Relaxed structures from a DFT study of Ta(CH3O)4N adsorbed on N-terminated ε-TaN(10-11)

They can include metastable forms and reference structures, such as a clean host or a free molecule. Learned potentials proposed many of the starting structures, and made any amorphous part.

A slab (C4H12N85O4Ta85), relaxed in rev-vdW-DF2 with the first 98 atoms held:
190
Lattice="14.9646 0 0 -5.2147 13.088 0 0 0 27.5" pbc="T T F"
N 11.251 1.442 6
N 1.955 3.312 6
N 7.623 5.182 6
N -1.673 7.051 6
N 3.996 8.921 6
N 9.664 10.791 6
N 0.368 12.661 6
Ta 7.607 0.112 6.553
Ta 13.276 1.981 6.553
Ta 3.98 3.851 6.553
Ta 9.648 5.721 6.553
Ta 0.352 7.59 6.553
Ta 6.02 9.46 6.553
Ta -3.276 11.33 6.553
N 3.023 0.073 6.961
Ta 1.599 1.541 6.961
N 8.692 1.943 6.961
Ta 7.267 3.411 6.961
N -0.604 3.812 6.961
Ta -2.029 5.281 6.961
N 5.064 5.682 6.961
Ta 3.64 7.15 6.961
N 10.732 7.552 6.961
Ta 9.308 9.02 6.961
N 1.436 9.422 6.961
Ta 0.012 10.89 6.961
N 7.105 11.291 6.961
Ta 5.68 12.76 6.961
Ta 4.886 1.101 7.369
Ta 10.555 2.971 7.369
Ta 1.259 4.841 7.369
Ta 6.927 6.711 7.369
Ta -2.369 8.58 7.369
Ta 3.3 10.45 7.369
Ta 8.968 12.32 7.369
N -0.182 1.239 7.922
N 5.487 3.109 7.922
N 11.155 4.979 7.922
N 1.859 6.848 7.922
N 7.527 8.718 7.922
N -1.769 10.588 7.922
N 3.9 12.457 7.922
N 6.716 0.673 8.447
N 12.385 2.542 8.447
N 3.089 4.412 8.447
N 8.757 6.282 8.447
N -0.539 8.151 8.447
N 5.129 10.021 8.447
N -4.167 11.891 8.447
Ta 8.741 1.212 9
Ta -0.555 3.081 9
Ta 5.113 4.951 9
Ta 10.782 6.821 9
Ta 1.486 8.69 9
Ta 7.154 10.56 9
Ta -2.142 12.43 9
Ta 12.029 0.772 9.408
N 4.157 1.173 9.408
Ta 2.733 2.641 9.408
N 9.826 3.043 9.408
Ta 8.401 4.511 9.408
N 0.529 4.912 9.408
Ta -0.895 6.381 9.408
N 6.198 6.782 9.408
Ta 4.773 8.251 9.408
N -3.098 8.652 9.408
Ta 10.442 10.12 9.408
N 2.57 10.521 9.408
Ta 1.146 11.99 9.408
N 8.239 12.391 9.408
Ta 0.352 0.332 9.816
Ta 6.02 2.201 9.816
Ta 11.689 4.071 9.816
Ta 2.393 5.941 9.816
Ta 8.061 7.811 9.816
Ta -1.235 9.68 9.816
Ta 4.433 11.55 9.816
N 10.248 0.469 10.369
N 0.952 2.339 10.369
N 6.62 4.209 10.369
N 12.289 6.078 10.369
N 2.993 7.948 10.369
N 8.661 9.818 10.369
N -0.635 11.688 10.369
N 7.85 1.772 10.894
N -1.446 3.642 10.894
N 4.223 5.512 10.894
N 9.891 7.382 10.894
N 0.595 9.251 10.894
N 6.263 11.121 10.894
N -3.033 12.991 10.894
Ta 4.206 0.442 11.447
Ta 9.875 2.312 11.447
Ta 0.579 4.181 11.447
Ta 6.247 6.051 11.447
Ta -3.049 7.921 11.447
Ta 2.619 9.79 11.447
Ta 8.288 11.66 11.447
Ta 2.295 13.085 11.849
N 14.585 0.401 11.851
Ta 13.167 1.868 11.861
N 5.291 2.265 11.86
Ta 3.878 3.735 11.853
N 10.966 4.133 11.858
Ta 9.553 5.605 11.853
N 1.668 6.003 11.859
Ta 0.255 7.474 11.852
N 7.338 7.879 11.859
Ta 5.918 9.348 11.856
N -1.963 9.742 11.858
Ta -3.372 11.22 11.861
N 3.713 11.619 11.864
Ta 1.484 1.429 12.261
Ta 7.153 3.298 12.268
Ta 12.823 5.172 12.262
Ta 3.525 7.038 12.268
Ta 9.207 8.921 12.272
Ta -0.099 10.775 12.266
Ta 5.566 12.665 12.27
N 11.378 1.57 12.809
N 2.092 3.447 12.797
N 7.764 5.313 12.795
N -1.534 7.186 12.794
N 4.128 9.053 12.8
N 9.81 10.931 12.816
N 0.51 12.791 12.792
N 3.307 0.961 13.339
N 8.972 2.83 13.339
N -0.328 4.708 13.326
N 5.345 6.569 13.338
N 1.719 10.308 13.336
N 7.371 12.154 13.314
N 11.014 8.449 13.374
Ta 5.368 1.596 13.934
Ta 11.063 3.45 13.928
Ta 1.753 5.338 13.936
Ta 7.418 7.214 13.932
Ta -1.881 9.077 13.935
Ta 3.789 10.963 13.941
Ta 9.447 12.79 13.918
Ta 8.55 1.035 14.269
N 0.739 1.542 14.272
Ta -0.731 2.925 14.257
N 6.427 3.421 14.323
Ta 4.927 4.769 14.275
N 12.112 5.277 14.319
Ta 10.607 6.621 14.262
N 2.802 7.159 14.324
Ta 1.304 8.512 14.275
N 8.454 9.034 14.294
Ta 6.947 10.36 14.26
N -0.817 10.892 14.319
Ta -2.296 12.251 14.25
N 4.844 12.784 14.325
Ta 2.629 2.592 14.63
Ta 8.324 4.479 14.595
Ta -0.972 6.349 14.594
Ta 4.698 8.218 14.592
Ta 1.069 11.958 14.594
Ta 11.996 0.647 14.688
Ta 10.344 10.042 14.692
N 12.496 2.554 15.131
N 6.802 0.697 15.162
N 3.177 4.427 15.157
N 8.851 6.306 15.153
N -0.451 8.178 15.158
N 5.2 10.045 15.171
N -4.052 11.977 15.22
N 8.269 12.835 15.692
H 2.501 1.458 16.53
O 9.745 10.187 16.645
Ta 9.804 12.395 17.022
H 9.188 8.238 17.128
O 0.529 1.182 17.183
H -1.668 11.781 17.207
C 1.745 1.833 17.311
H 1.619 2.929 17.256
H 7.899 9.463 17.311
C 8.977 9.27 17.44
H -2.479 10.224 17.56
H 6.56 12.158 17.704
C -2.342 11.26 17.922
O -3.57 11.923 18.017
H 2.265 1.576 18.252
O 8.513 12.141 18.395
H 9.248 9.413 18.497
C 7.133 12.047 18.644
H -1.843 11.238 18.904
H 6.89 11.07 19.093
H 6.831 12.842 19.344

A slab (C4H12N85O4Ta85), relaxed in rev-vdW-DF2 with the first 98 atoms held:
190
Lattice="14.9646 0 0 -5.2147 13.088 0 0 0 27.5" pbc="T T F"
N 11.251 1.442 6
N 1.955 3.312 6
N 7.623 5.182 6
N -1.673 7.051 6
N 3.996 8.921 6
N 9.664 10.791 6
N 0.368 12.661 6
Ta 7.607 0.112 6.553
Ta 13.276 1.981 6.553
Ta 3.98 3.851 6.553
Ta 9.648 5.721 6.553
Ta 0.352 7.59 6.553
Ta 6.02 9.46 6.553
Ta -3.276 11.33 6.553
N 3.023 0.073 6.961
Ta 1.599 1.541 6.961
N 8.692 1.943 6.961
Ta 7.267 3.411 6.961
N -0.604 3.812 6.961
Ta -2.029 5.281 6.961
N 5.064 5.682 6.961
Ta 3.64 7.15 6.961
N 10.732 7.552 6.961
Ta 9.308 9.02 6.961
N 1.436 9.422 6.961
Ta 0.012 10.89 6.961
N 7.105 11.291 6.961
Ta 5.68 12.76 6.961
Ta 4.886 1.101 7.369
Ta 10.555 2.971 7.369
Ta 1.259 4.841 7.369
Ta 6.927 6.711 7.369
Ta -2.369 8.58 7.369
Ta 3.3 10.45 7.369
Ta 8.968 12.32 7.369
N -0.182 1.239 7.922
N 5.487 3.109 7.922
N 11.155 4.979 7.922
N 1.859 6.848 7.922
N 7.527 8.718 7.922
N -1.769 10.588 7.922
N 3.9 12.457 7.922
N 6.716 0.673 8.447
N 12.385 2.542 8.447
N 3.089 4.412 8.447
N 8.757 6.282 8.447
N -0.539 8.151 8.447
N 5.129 10.021 8.447
N -4.167 11.891 8.447
Ta 8.741 1.212 9
Ta -0.555 3.081 9
Ta 5.113 4.951 9
Ta 10.782 6.821 9
Ta 1.486 8.69 9
Ta 7.154 10.56 9
Ta -2.142 12.43 9
Ta 12.029 0.772 9.408
N 4.157 1.173 9.408
Ta 2.733 2.641 9.408
N 9.826 3.043 9.408
Ta 8.401 4.511 9.408
N 0.529 4.912 9.408
Ta -0.895 6.381 9.408
N 6.198 6.782 9.408
Ta 4.773 8.251 9.408
N -3.098 8.652 9.408
Ta 10.442 10.12 9.408
N 2.57 10.521 9.408
Ta 1.146 11.99 9.408
N 8.239 12.391 9.408
Ta 0.352 0.332 9.816
Ta 6.02 2.201 9.816
Ta 11.689 4.071 9.816
Ta 2.393 5.941 9.816
Ta 8.061 7.811 9.816
Ta -1.235 9.68 9.816
Ta 4.433 11.55 9.816
N 10.248 0.469 10.369
N 0.952 2.339 10.369
N 6.62 4.209 10.369
N 12.289 6.078 10.369
N 2.993 7.948 10.369
N 8.661 9.818 10.369
N -0.635 11.688 10.369
N 7.85 1.772 10.894
N -1.446 3.642 10.894
N 4.223 5.512 10.894
N 9.891 7.382 10.894
N 0.595 9.251 10.894
N 6.263 11.121 10.894
N -3.033 12.991 10.894
Ta 4.206 0.442 11.447
Ta 9.875 2.312 11.447
Ta 0.579 4.181 11.447
Ta 6.247 6.051 11.447
Ta -3.049 7.921 11.447
Ta 2.619 9.79 11.447
Ta 8.288 11.66 11.447
Ta 13.181 1.866 11.848
N 5.285 2.271 11.848
Ta -3.381 11.218 11.839
Ta 7.509 0.003 11.862
N 14.599 0.403 11.858
Ta 3.872 3.739 11.859
N 10.958 4.133 11.859
Ta 9.547 5.604 11.855
N 1.665 6.009 11.85
Ta 0.25 7.477 11.851
N 7.337 7.87 11.86
Ta 5.927 9.344 11.851
N -1.964 9.753 11.856
N 3.709 11.614 11.852
Ta 1.493 1.437 12.288
Ta 7.154 3.298 12.258
Ta 12.818 5.167 12.267
Ta 3.524 7.048 12.261
Ta 9.194 8.904 12.266
Ta -0.093 10.794 12.266
Ta 5.575 12.646 12.261
N 11.395 1.573 12.787
N 2.085 3.442 12.802
N 7.764 5.315 12.798
N -1.538 7.181 12.793
N 4.141 9.058 12.791
N 9.804 10.92 12.79
N 0.513 12.802 12.805
N 8.973 2.824 13.342
N -0.329 4.701 13.336
N 5.338 6.581 13.324
N 11.013 8.433 13.335
N 1.727 10.313 13.348
N 7.393 12.18 13.337
N 3.303 0.909 13.404
Ta 5.368 1.588 13.913
Ta 11.034 3.462 13.935
Ta 1.746 5.35 13.917
Ta 7.419 7.206 13.938
Ta -1.88 9.089 13.925
Ta 3.811 10.951 13.921
Ta 9.475 12.824 13.938
Ta 8.578 1.028 14.263
N 0.762 1.573 14.337
Ta -0.748 2.907 14.269
N 6.412 3.428 14.261
Ta 4.93 4.806 14.251
N 12.09 5.287 14.322
Ta 10.593 6.635 14.273
N 2.802 7.178 14.31
Ta 1.293 8.508 14.261
N 8.471 9.022 14.326
Ta 6.981 10.382 14.268
N -0.795 10.872 14.303
N 4.853 12.768 14.317
Ta -2.271 12.235 14.48
Ta 11.944 0.743 14.591
Ta 8.294 4.459 14.625
Ta -0.979 6.351 14.593
Ta 4.699 8.222 14.594
Ta 10.353 10.085 14.589
Ta 2.669 2.595 14.679
Ta 1.091 11.888 14.659
N 3.174 4.506 15.112
N 6.824 0.742 15.246
N 12.471 2.566 15.164
N 8.842 6.285 15.161
N -0.459 8.17 15.156
N 5.227 10.049 15.153
N -4.165 11.889 15.176
N 4.267 1.965 15.72
H 8.079 3.04 16.489
O -1.89 12.621 16.463
O 0.783 11.861 16.705
Ta 5.365 0.824 16.807
H -0.599 10.315 17.013
H 6.724 4.121 17.112
C 7.35 3.239 17.352
C 0.276 10.77 17.497
H -3.708 12.869 17.462
O 6.585 2.118 17.606
H 1.074 10.017 17.584
H -3.006 11.231 17.552
C -2.768 12.306 17.558
H 7.993 3.476 18.215
H 0.002 11.152 18.49
H -2.264 12.57 18.494
O 4.758 0.606 18.625
C 5.214 0.893 19.925
H 5.91 1.749 19.907
H 5.74 0.022 20.353
H 4.356 1.135 20.572

A slab (C4H12N85O4Ta85), relaxed in rev-vdW-DF2 with the first 98 atoms held:
190
Lattice="14.9646 0 0 -5.2147 13.088 0 0 0 27.5" pbc="T T F"
N 11.251 1.442 6
N 1.955 3.312 6
N 7.623 5.182 6
N -1.673 7.051 6
N 3.996 8.921 6
N 9.664 10.791 6
N 0.368 12.661 6
Ta 7.607 0.112 6.553
Ta 13.276 1.981 6.553
Ta 3.98 3.851 6.553
Ta 9.648 5.721 6.553
Ta 0.352 7.59 6.553
Ta 6.02 9.46 6.553
Ta -3.276 11.33 6.553
N 3.023 0.073 6.961
Ta 1.599 1.541 6.961
N 8.692 1.943 6.961
Ta 7.267 3.411 6.961
N -0.604 3.812 6.961
Ta -2.029 5.281 6.961
N 5.064 5.682 6.961
Ta 3.64 7.15 6.961
N 10.732 7.552 6.961
Ta 9.308 9.02 6.961
N 1.436 9.422 6.961
Ta 0.012 10.89 6.961
N 7.105 11.291 6.961
Ta 5.68 12.76 6.961
Ta 4.886 1.101 7.369
Ta 10.555 2.971 7.369
Ta 1.259 4.841 7.369
Ta 6.927 6.711 7.369
Ta -2.369 8.58 7.369
Ta 3.3 10.45 7.369
Ta 8.968 12.32 7.369
N -0.182 1.239 7.922
N 5.487 3.109 7.922
N 11.155 4.979 7.922
N 1.859 6.848 7.922
N 7.527 8.718 7.922
N -1.769 10.588 7.922
N 3.9 12.457 7.922
N 6.716 0.673 8.447
N 12.385 2.542 8.447
N 3.089 4.412 8.447
N 8.757 6.282 8.447
N -0.539 8.151 8.447
N 5.129 10.021 8.447
N -4.167 11.891 8.447
Ta 8.741 1.212 9
Ta -0.555 3.081 9
Ta 5.113 4.951 9
Ta 10.782 6.821 9
Ta 1.486 8.69 9
Ta 7.154 10.56 9
Ta -2.142 12.43 9
Ta 12.029 0.772 9.408
N 4.157 1.173 9.408
Ta 2.733 2.641 9.408
N 9.826 3.043 9.408
Ta 8.401 4.511 9.408
N 0.529 4.912 9.408
Ta -0.895 6.381 9.408
N 6.198 6.782 9.408
Ta 4.773 8.251 9.408
N -3.098 8.652 9.408
Ta 10.442 10.12 9.408
N 2.57 10.521 9.408
Ta 1.146 11.99 9.408
N 8.239 12.391 9.408
Ta 0.352 0.332 9.816
Ta 6.02 2.201 9.816
Ta 11.689 4.071 9.816
Ta 2.393 5.941 9.816
Ta 8.061 7.811 9.816
Ta -1.235 9.68 9.816
Ta 4.433 11.55 9.816
N 10.248 0.469 10.369
N 0.952 2.339 10.369
N 6.62 4.209 10.369
N 12.289 6.078 10.369
N 2.993 7.948 10.369
N 8.661 9.818 10.369
N -0.635 11.688 10.369
N 7.85 1.772 10.894
N -1.446 3.642 10.894
N 4.223 5.512 10.894
N 9.891 7.382 10.894
N 0.595 9.251 10.894
N 6.263 11.121 10.894
N -3.033 12.991 10.894
Ta 4.206 0.442 11.447
Ta 9.875 2.312 11.447
Ta 0.579 4.181 11.447
Ta 6.247 6.051 11.447
Ta -3.049 7.921 11.447
Ta 2.619 9.79 11.447
Ta 8.288 11.66 11.447
Ta 3.888 3.736 11.85
N 10.951 4.147 11.838
N 1.661 6.007 11.849
N 7.334 7.881 11.847
N 14.597 0.389 11.856
Ta 13.191 1.869 11.856
N 5.304 2.269 11.866
Ta 9.531 5.614 11.854
Ta 0.241 7.473 11.86
Ta 5.92 9.347 11.851
N -1.958 9.74 11.857
Ta -3.37 11.212 11.853
N 3.713 11.611 11.854
Ta 2.299 13.084 11.856
Ta 1.495 1.423 12.265
Ta 7.155 3.315 12.28
Ta 12.816 5.168 12.274
Ta 3.528 7.04 12.263
Ta 9.194 8.914 12.268
Ta -0.101 10.775 12.266
Ta 5.579 12.653 12.271
N 11.398 1.576 12.791
N 2.1 3.443 12.787
N 7.748 5.314 12.803
N -1.549 7.175 12.808
N 4.134 9.054 12.79
N 9.807 10.925 12.795
N 0.505 12.791 12.799
N 3.312 0.957 13.339
N 5.34 6.576 13.334
N 1.716 10.303 13.341
N 7.39 12.194 13.348
N 8.963 2.807 13.365
N -0.302 4.707 13.352
N 11.007 8.424 13.356
Ta 5.383 1.619 13.94
Ta 11.005 3.424 13.86
Ta 1.756 5.343 13.916
Ta 7.417 7.217 13.908
Ta -1.858 9.078 13.929
Ta 3.797 10.95 13.933
Ta 9.465 12.825 13.94
Ta 8.548 0.98 14.25
Ta -0.684 2.901 14.246
N 0.787 1.536 14.326
N 6.428 3.441 14.327
Ta 4.929 4.784 14.27
N 12.084 5.236 14.292
N 2.799 7.169 14.319
Ta 1.292 8.499 14.266
N 8.472 9.052 14.323
Ta 6.97 10.393 14.275
N -0.818 10.892 14.325
Ta -2.322 12.246 14.273
N 4.865 12.753 14.318
Ta 10.613 6.68 14.354
Ta 11.976 0.732 14.62
Ta 2.658 2.615 14.59
Ta 4.689 8.228 14.596
Ta 10.365 10.095 14.597
Ta 1.073 11.954 14.589
Ta 8.348 4.471 14.676
Ta -0.95 6.301 14.69
N 8.795 6.362 15.127
N 6.797 0.692 15.158
N 12.498 2.675 15.163
N 3.174 4.446 15.16
N -0.463 8.15 15.181
N 5.217 10.046 15.166
N -4.072 11.922 15.161
N 10.004 3.874 15.72
O -1.163 4.988 16.34
O 11.322 6.382 16.342
H 10.707 1.081 16.487
Ta 11.742 4.177 16.57
H 12.52 0.71 16.816
H 10.895 8.303 16.963
H 0.756 5.119 17.145
C 11.562 1.173 17.223
C 10.824 7.259 17.344
C -0.278 4.949 17.483
O 11.74 2.481 17.623
H 9.771 7.037 17.578
H -0.347 3.96 17.964
H 11.281 0.523 18.069
H -0.575 5.727 18.201
H 11.44 7.181 18.249
O 11.642 4.833 18.378
C 11.666 4.371 19.706
H 11.389 3.306 19.754
H 12.677 4.491 20.133
H 10.96 4.964 20.31

A slab (C4H12N85O4Ta85), relaxed in rev-vdW-DF2 with the first 98 atoms held:
190
Lattice="14.9646 0 0 -5.2147 13.088 0 0 0 27.5" pbc="T T F"
N 11.251 1.442 6
N 1.955 3.312 6
N 7.623 5.182 6
N -1.673 7.051 6
N 3.996 8.921 6
N 9.664 10.791 6
N 0.368 12.661 6
Ta 7.607 0.112 6.553
Ta 13.276 1.981 6.553
Ta 3.98 3.851 6.553
Ta 9.648 5.721 6.553
Ta 0.352 7.59 6.553
Ta 6.02 9.46 6.553
Ta -3.276 11.33 6.553
N 3.023 0.073 6.961
Ta 1.599 1.541 6.961
N 8.692 1.943 6.961
Ta 7.267 3.411 6.961
N -0.604 3.812 6.961
Ta -2.029 5.281 6.961
N 5.064 5.682 6.961
Ta 3.64 7.15 6.961
N 10.732 7.552 6.961
Ta 9.308 9.02 6.961
N 1.436 9.422 6.961
Ta 0.012 10.89 6.961
N 7.105 11.291 6.961
Ta 5.68 12.76 6.961
Ta 4.886 1.101 7.369
Ta 10.555 2.971 7.369
Ta 1.259 4.841 7.369
Ta 6.927 6.711 7.369
Ta -2.369 8.58 7.369
Ta 3.3 10.45 7.369
Ta 8.968 12.32 7.369
N -0.182 1.239 7.922
N 5.487 3.109 7.922
N 11.155 4.979 7.922
N 1.859 6.848 7.922
N 7.527 8.718 7.922
N -1.769 10.588 7.922
N 3.9 12.457 7.922
N 6.716 0.673 8.447
N 12.385 2.542 8.447
N 3.089 4.412 8.447
N 8.757 6.282 8.447
N -0.539 8.151 8.447
N 5.129 10.021 8.447
N -4.167 11.891 8.447
Ta 8.741 1.212 9
Ta -0.555 3.081 9
Ta 5.113 4.951 9
Ta 10.782 6.821 9
Ta 1.486 8.69 9
Ta 7.154 10.56 9
Ta -2.142 12.43 9
Ta 12.029 0.772 9.408
N 4.157 1.173 9.408
Ta 2.733 2.641 9.408
N 9.826 3.043 9.408
Ta 8.401 4.511 9.408
N 0.529 4.912 9.408
Ta -0.895 6.381 9.408
N 6.198 6.782 9.408
Ta 4.773 8.251 9.408
N -3.098 8.652 9.408
Ta 10.442 10.12 9.408
N 2.57 10.521 9.408
Ta 1.146 11.99 9.408
N 8.239 12.391 9.408
Ta 0.352 0.332 9.816
Ta 6.02 2.201 9.816
Ta 11.689 4.071 9.816
Ta 2.393 5.941 9.816
Ta 8.061 7.811 9.816
Ta -1.235 9.68 9.816
Ta 4.433 11.55 9.816
N 10.248 0.469 10.369
N 0.952 2.339 10.369
N 6.62 4.209 10.369
N 12.289 6.078 10.369
N 2.993 7.948 10.369
N 8.661 9.818 10.369
N -0.635 11.688 10.369
N 7.85 1.772 10.894
N -1.446 3.642 10.894
N 4.223 5.512 10.894
N 9.891 7.382 10.894
N 0.595 9.251 10.894
N 6.263 11.121 10.894
N -3.033 12.991 10.894
Ta 4.206 0.442 11.447
Ta 9.875 2.312 11.447
Ta 0.579 4.181 11.447
Ta 6.247 6.051 11.447
Ta -3.049 7.921 11.447
Ta 2.619 9.79 11.447
Ta 8.288 11.66 11.447
N 14.587 0.403 11.837
Ta 13.173 1.869 11.847
Ta 3.882 3.733 11.85
Ta 0.255 7.476 11.846
Ta 5.93 9.346 11.849
N 3.705 11.615 11.84
N 5.296 2.262 11.858
N 10.967 4.131 11.853
Ta 9.556 5.607 11.857
N 1.666 6.004 11.852
N 7.345 7.878 11.864
N -1.964 9.76 11.85
Ta -3.384 11.225 11.871
Ta 2.287 13.084 11.857
Ta 1.485 1.435 12.265
Ta 7.154 3.302 12.264
Ta 12.827 5.164 12.266
Ta 3.53 7.039 12.266
Ta 9.197 8.925 12.277
Ta -0.092 10.784 12.301
Ta 5.57 12.648 12.26
N 11.39 1.578 12.79
N 2.096 3.445 12.794
N 7.761 5.319 12.798
N -1.538 7.172 12.786
N 4.142 9.052 12.783
N 9.786 10.921 12.799
N 0.511 12.784 12.833
N 3.292 0.954 13.34
N 8.974 2.842 13.331
N -0.318 4.703 13.329
N 5.35 6.567 13.329
N 7.378 12.182 13.329
N 11.008 8.419 13.362
N 1.752 10.309 13.381
Ta 5.394 1.603 13.929
Ta 11.053 3.475 13.937
Ta 1.752 5.343 13.937
Ta 7.424 7.236 13.939
Ta -1.93 9.017 13.89
Ta 3.814 10.957 13.898
Ta 9.426 12.833 13.891
Ta 8.582 1.03 14.244
N 0.759 1.562 14.316
Ta -0.735 2.913 14.273
N 6.432 3.432 14.316
Ta 4.927 4.775 14.272
N 12.124 5.282 14.333
Ta 10.59 6.592 14.257
N 2.821 7.16 14.325
Ta 1.328 8.483 14.308
N 8.47 9.054 14.329
Ta 6.966 10.389 14.264
N -0.837 10.896 14.345
N 4.863 12.763 14.319
Ta -2.377 12.344 14.386
Ta 11.941 0.753 14.596
Ta 2.661 2.606 14.595
Ta 8.328 4.482 14.585
Ta -0.947 6.342 14.585
Ta 4.727 8.215 14.577
Ta 10.398 10.075 14.678
Ta 1.116 11.944 14.776
N 6.849 0.744 15.137
N -4.202 11.979 15.113
N 12.475 2.57 15.165
N 3.181 4.439 15.16
N 8.837 6.306 15.159
N 5.206 10.051 15.16
N -0.509 8.177 15.258
N -2.891 9.51 15.696
O 1.245 9.868 15.955
Ta -1.07 10.16 16.316
O -2.087 11.889 16.624
O 0.401 11.909 16.709
H 3.117 9.754 16.86
C 2.053 9.628 17.121
H 4.663 0.62 17.211
H 1.694 0.009 17.497
H 1.871 8.604 17.49
H -3.868 11.348 17.586
C -3.069 12.104 17.635
C 0.199 13.002 17.602
H 6.367 0.45 17.718
H 1.782 10.351 17.901
O -0.912 9.377 18.042
H -0.434 7.39 18.326
H -2.571 12.048 18.617
H -0.131 12.608 18.577
C -0.997 8.204 18.814
H -2.05 7.894 18.915
H -0.574 8.38 19.815
